Relaxed structures: F-43m BeSe(110) on P63/mmc InSe(0001)

4 cells of BeSe(110) on 5 of InSe(0001), with [1-10] along [1-100]; the film is strained by −2.4% and −4.4% in the plane and +1.7% along its normal. The learned potential PET-MAD placed the film on the substrate, for up to three pairs of terminations. DFT then relaxed up to 6 Å on each side of the interface, with the rest of the substrate held and the rest of the film rigid, and the same atoms of each slab alone.

The strained slab of F-43m BeSe(110) alone (40 Be and 40 Se atoms), relaxed in r2SCAN+rVV10:
80
Lattice="0 6.9726 0 -10.0641 -3.4863 0 0 0 30.24" pbc="T T F"
Se -6.867 0.591 6.632
Se -1.835 0.591 6.632
Se -6.867 4.078 6.632
Se -1.835 4.078 6.632
Be -5.825 -1.152 7.207
Be -5.825 2.335 7.207
Be -0.793 2.335 7.207
Be -0.793 5.821 7.207
Be -7.973 0.592 8.567
Be -2.941 0.592 8.567
Be -7.973 4.078 8.567
Be -2.941 4.078 8.567
Se -9.28 -1.151 8.663
Se -4.248 -1.151 8.663
Se -9.28 2.335 8.663
Se -4.248 2.335 8.663
Be -5.475 -1.151 10.513
Se -6.777 0.592 10.476
Se -1.745 0.592 10.476
Be -5.475 2.335 10.513
Be -0.443 2.335 10.513
Se -6.777 4.078 10.476
Se -1.745 4.078 10.476
Be -0.443 5.822 10.513
Se -9.28 -1.15 12.34
Se -4.248 -1.15 12.34
Be -7.984 0.591 12.34
Be -2.952 0.591 12.34
Se -9.28 2.336 12.34
Se -4.248 2.336 12.34
Be -7.984 4.078 12.34
Be -2.952 4.078 12.34
Be -5.468 -1.152 14.193
Se -6.764 0.593 14.193
Se -1.732 0.593 14.193
Be -5.468 2.334 14.193
Be -0.436 2.334 14.193
Se -6.764 4.079 14.193
Se -1.732 4.079 14.193
Be -0.436 5.821 14.193
Se -9.28 -1.15 16.047
Se -4.248 -1.15 16.047
Be -7.984 0.591 16.046
Be -2.952 0.591 16.046
Se -9.28 2.336 16.047
Se -4.248 2.336 16.047
Be -7.984 4.078 16.046
Be -2.952 4.078 16.046
Be -5.468 -1.152 17.899
Se -6.764 0.593 17.9
Se -1.732 0.593 17.9
Be -5.468 2.334 17.899
Be -0.436 2.334 17.899
Se -6.764 4.079 17.9
Se -1.732 4.079 17.9
Be -0.436 5.821 17.899
Be -7.993 0.591 19.723
Be -2.961 0.591 19.723
Be -7.993 4.077 19.723
Be -2.961 4.077 19.723
Se -9.291 -1.152 19.757
Se -4.259 -1.152 19.757
Se -9.291 2.334 19.757
Se -4.259 2.334 19.757
Se -6.764 0.59 21.57
Se -1.732 0.59 21.57
Se -6.764 4.077 21.57
Se -1.732 4.077 21.57
Be -5.457 -1.153 21.66
Be -5.457 2.333 21.66
Be -0.425 2.333 21.66
Be -0.425 5.819 21.66
Be -8.358 0.588 23.015
Be -3.326 0.588 23.015
Be -8.358 4.074 23.015
Be -3.326 4.074 23.015
Se -9.39 -1.155 23.595
Se -4.358 -1.155 23.595
Se -9.39 2.331 23.595
Se -4.358 2.331 23.595
